Relaxed structures: R-3 BaSnF6(01-12) on I-42d SiO2(001)

2 cells of BaSnF6(01-12) on 3 of SiO2(001), with [01-1-1] along [100]; the film is strained by +0.1% and +0.1% in the plane and +0.0% along its normal. The learned potential PET-MAD placed the film on the substrate, for up to three pairs of terminations. DFT then relaxed up to 6 Å on each side of the interface, with the rest of the substrate held and the rest of the film rigid, and the same atoms of each slab alone.

The interface (12 Ba, 72 F, 60 O, 30 Si and 12 Sn atoms), relaxed in r2SCAN+rVV10:
186
Lattice="4.8856 0 0 0 14.6569 0 0 0 51.2" pbc="T T F"
O 2.179 3.161 6.75
O 2.179 8.046 6.75
O 2.179 12.932 6.75
Si 2.685 4.274 7.637
Si 2.685 9.159 7.637
Si 2.685 14.045 7.637
O 4.204 4.529 8.052
O 4.204 9.415 8.052
O 4.204 14.3 8.052
O 1.787 0.417 8.496
O 1.787 5.303 8.496
O 1.787 10.188 8.496
Si 0.332 0.199 9.176
Si 0.332 5.085 9.176
Si 0.332 9.971 9.176
O 4.628 1.563 9.791
O 4.628 6.449 9.791
O 4.628 11.334 9.791
O 0.553 3.999 10.351
O 0.553 8.884 10.351
O 0.553 13.77 10.351
Si 0.057 2.606 10.984
Si 0.057 7.492 10.984
Si 0.057 12.377 10.984
O 1.199 1.95 11.915
O 3.629 2.931 11.852
O 1.199 6.835 11.915
O 3.629 7.817 11.852
O 1.199 11.721 11.915
O 3.629 12.702 11.852
Si 2.443 2.443 12.818
Si 2.443 7.329 12.818
Si 2.443 12.214 12.818
O 2.97 1.221 13.73
O 1.916 3.664 13.73
O 2.97 6.107 13.73
O 1.916 8.55 13.73
O 2.97 10.993 13.73
O 1.916 13.435 13.73
Si 2.443 0 14.642
Si 2.443 4.886 14.642
Si 2.443 9.771 14.642
O 1.221 0.527 15.554
O 3.664 4.359 15.554
O 1.221 5.413 15.554
O 3.664 9.244 15.554
O 1.221 10.299 15.554
O 3.664 14.13 15.554
Si 0 0 16.467
Si 0 4.886 16.467
Si 0 9.771 16.467
O 4.359 1.221 17.379
O 0.527 3.664 17.379
O 4.359 6.107 17.379
O 0.527 8.55 17.379
O 4.359 10.993 17.379
O 0.527 13.435 17.379
Si 0 2.443 18.291
Si 0 7.329 18.291
Si 0 12.214 18.291
O 1.238 1.936 19.18
O 3.631 7.83 19.171
O 1.234 11.688 19.162
O 3.68 12.707 19.232
O 3.692 2.877 19.285
O 1.187 6.887 19.29
Si 2.494 12.029 20.092
Si 2.453 2.322 20.157
Si 2.515 7.211 20.157
O 3.02 5.814 20.795
O 2.942 10.65 20.771
O 2.793 0.961 20.962
O 2.054 3.426 21.248
O 2.091 13.094 21.224
O 2.286 8.214 21.394
Si 2.462 4.828 21.943
Si 2.161 14.52 21.942
Si 2.338 9.721 21.964
O 0.838 10.096 22.378
O 0.656 0.147 22.467
O 1.118 5.408 22.62
O 4.564 12.3 22.917
O 3.56 4.627 23.099
O 3.286 9.958 23.251
Si 4.569 13.829 23.299
O 3.091 14.44 23.276
Si 4.712 10.737 23.479
Si 0.124 4.839 23.765
O 0.575 3.712 24.727
F 4.88 6.268 24.676
F 0.264 13.942 24.834
O 0.223 10.738 24.993
F 3.406 8.246 25.806
F 3.504 1.052 25.977
F 2.915 12.944 26.091
F 2.851 5.483 26.183
Ba 2.034 10.385 26.615
Ba 1.859 3.067 26.731
Sn 4.251 6.74 26.657
Sn 4.271 14.129 26.795
F 0.992 7.779 27.021
F 1.031 0.473 27.212
F 0.39 5.283 27.5
F 0.419 12.635 27.52
F 4.415 2.685 28.102
F 4.497 10.007 28.125
F 3.631 7.165 28.48
F 3.632 14.496 28.604
F 2.763 4.589 29.043
F 2.797 11.921 29.023
F 2.154 1.987 29.418
F 2.182 9.315 29.374
Sn 3.712 3.09 29.903
Ba 1.258 6.762 29.87
Sn 3.733 10.415 29.894
Ba 1.269 14.062 29.936
F 0.397 4.178 30.396
F 0.407 11.506 30.428
F 4.666 1.594 30.771
F 4.673 8.918 30.776
F 3.796 6.335 31.25
F 3.796 13.664 31.25
F 3.039 3.5 31.709
F 3.039 10.829 31.709
F 2.154 0.903 32.181
F 2.154 8.231 32.181
F 1.528 5.683 32.549
F 1.528 13.011 32.549
Ba 0.669 3.085 33.065
Sn 3.112 6.748 33.065
Ba 0.669 10.414 33.065
Sn 3.112 14.076 33.065
F 4.694 0.486 33.581
F 4.694 7.814 33.581
F 4.071 5.266 33.951
F 4.071 12.595 33.951
F 3.185 2.671 34.42
F 3.185 9.999 34.42
F 2.428 7.164 34.88
F 2.428 14.493 34.88
F 1.542 4.567 35.351
F 1.542 11.896 35.351
F 0.916 2.018 35.719
F 0.916 9.347 35.719
Sn 2.5 3.083 36.236
Ba 0.058 6.75 36.236
Sn 2.5 10.412 36.236
Ba 0.058 14.078 36.236
F 4.083 4.15 36.752
F 4.083 11.479 36.752
F 3.459 1.602 37.121
F 3.459 8.93 37.121
F 2.573 6.335 37.591
F 2.573 13.664 37.591
F 1.816 3.5 38.05
F 1.816 10.829 38.05
F 0.931 0.903 38.522
F 0.931 8.231 38.522
F 0.297 5.661 38.899
F 0.297 12.99 38.899
Sn 1.875 6.735 39.384
Sn 1.875 14.063 39.384
Ba 4.344 3.085 39.5
Ba 4.344 10.414 39.5
F 3.426 0.509 39.924
F 3.426 7.837 39.924
F 2.839 5.257 40.253
F 2.839 12.585 40.253
F 1.978 2.733 40.941
F 1.978 10.061 40.941
F 1.205 7.093 41.221
F 1.205 14.422 41.221
F 0.216 4.536 41.788
F 0.216 11.864 41.788
F 4.616 1.934 42.105
F 4.616 9.263 42.105
Ba 3.732 6.764 42.472
Ba 3.732 14.093 42.472
Sn 1.244 3.088 42.767
Sn 1.244 10.416 42.767
F 2.583 4.495 43.145
F 2.583 11.823 43.145
F 2.131 1.436 43.419
F 2.131 8.764 43.419
F 0.336 3.477 44.412
F 0.336 10.805 44.412

The strained slab of R-3 BaSnF6(01-12) alone (12 Ba, 72 F and 12 Sn atoms), relaxed in r2SCAN+rVV10:
96
Lattice="4.8856 0 0 0 14.6569 0 0 0 33.6" pbc="T T F"
F 0.354 6.381 7.063
F 0.355 13.708 7.063
F 3.463 1.08 8.068
F 3.462 8.408 8.069
F 2.997 5.366 8.342
F 2.996 12.695 8.343
Sn 4.347 6.756 8.713
Sn 4.348 14.084 8.713
Ba 1.856 3.077 9.001
Ba 1.855 10.405 9.001
F 0.979 0.574 9.373
F 0.978 7.903 9.373
F 0.49 5.307 9.686
F 0.489 12.635 9.687
F 4.377 2.761 10.225
F 4.376 10.09 10.225
F 3.617 7.108 10.537
F 3.617 14.436 10.537
F 2.744 4.58 11.212
F 2.745 11.909 11.212
F 2.162 2.007 11.527
F 2.162 9.335 11.527
Ba 1.256 6.752 11.961
Ba 1.256 14.081 11.961
Sn 3.716 3.102 12.068
Sn 3.716 10.431 12.068
F 0.408 4.168 12.56
F 0.407 11.496 12.56
F 4.662 1.586 12.883
F 4.661 8.914 12.883
F 3.784 6.337 13.406
F 3.784 13.666 13.406
F 3.027 3.502 13.866
F 3.027 10.831 13.866
F 2.142 0.905 14.337
F 2.142 8.233 14.337
F 1.515 5.684 14.705
F 1.515 13.013 14.705
Ba 0.656 3.087 15.222
Sn 3.099 6.75 15.222
Ba 0.656 10.416 15.222
Sn 3.099 14.078 15.222
F 4.682 0.488 15.738
F 4.682 7.816 15.738
F 4.059 5.268 16.107
F 4.059 12.597 16.107
F 3.172 2.673 16.577
F 3.172 10.002 16.577
F 2.415 7.166 17.036
F 2.415 14.495 17.036
F 1.53 4.569 17.508
F 1.53 11.898 17.508
F 0.904 2.02 17.876
F 0.904 9.349 17.876
Sn 2.488 3.086 18.392
Ba 0.045 6.752 18.392
Sn 2.488 10.414 18.392
Ba 0.045 14.08 18.392
F 4.071 4.152 18.908
F 4.071 11.48 18.908
F 3.447 1.604 19.278
F 3.447 8.932 19.278
F 2.561 6.337 19.747
F 2.561 13.666 19.747
F 1.804 3.502 20.206
F 1.804 10.831 20.206
F 0.919 0.905 20.678
F 0.919 8.233 20.678
F 0.285 5.663 21.056
F 0.285 12.992 21.056
Sn 1.863 6.737 21.54
Sn 1.863 14.065 21.54
Ba 4.332 3.087 21.656
Ba 4.332 10.416 21.656
F 3.414 0.511 22.08
F 3.414 7.839 22.08
F 2.826 5.259 22.41
F 2.826 12.587 22.41
F 1.966 2.735 23.097
F 1.966 10.063 23.097
F 1.193 7.095 23.378
F 1.193 14.424 23.378
F 0.204 4.538 23.944
F 0.204 11.866 23.944
F 4.604 1.936 24.261
F 4.604 9.265 24.261
Ba 3.719 6.766 24.629
Ba 3.719 14.095 24.629
Sn 1.231 3.09 24.924
Sn 1.231 10.418 24.924
F 2.57 4.497 25.301
F 2.57 11.825 25.301
F 2.119 1.438 25.576
F 2.119 8.766 25.576
F 0.324 3.479 26.568
F 0.324 10.807 26.568
